Tetragonal Cs2FeH4 from first principles

Cs2FeH4 was derived from Cs2NiH4 (I4/mmm; itself a constructed crystal) by replacing Ni by Fe.

The geometry is from PBEsol (VASP, 520 eV cutoff) under symmetry constraints. Single-point runs followed with r2SCAN (GPAW). Values from the machine-learned potential SevenNet-0 follow a separate relaxation.

Computing times, on virtual CPUs of a shared Intel Xeon server
Method | k-points | One run
PBEsol (VASP) | 9×9×9 | not given
r2SCAN (GPAW) | 9×9×9 | 4.4 min on 8 CPUs
OFR2 (VASP) | 9×9×9 | not given
SevenNet-0 | n/a | under 1 s on 1 CPU
One run is the wall time to compute the 7-atom cell from scratch, at fixed geometry with those k-points, plus any analysis of its bands, orbitals and charges, which differs between methods.

Bulk Cs2FeH4 was computed with parallel spins. At its relaxed geometry under PBEsol, one antiparallel start ends within 15 meV per magnetic atom, so the true order is left open.

Property | PBEsol | SevenNet-0 | r2SCAN
Band gap (eV) | 0.00 | n/a | 0.68
Formation energy (eV/atom) | 0.061 | −0.018 | n/a
Spin moment per atom (μB) | 0.29 | n/a | 0.29
Volume per atom (Å³) | 23.11 | 24.98 | n/a

It has no band gap in PBEsol. The hybrid HSE06 in the program VASP has no result, as it failed a test of convergence. PBEsol+DMFT in the program w2dynamics has no result, as its Monte Carlo chains stayed in different states.

At 0 K, SevenNet-0 finds it unstable against strain. In PBEsol it is unstable against its elements.

The crystal is tetragonal, I4/mmm (No. 139), with a = 6.334 Å, c = 8.064 Å. Its sites are H 8h (0.180, 0.180, 0); Fe 2a (0, 0, 0); Cs 4d (0, 1/2, 1/4). Cs has 8 H at 3.08 Å; Fe has 4 H at 1.62 Å.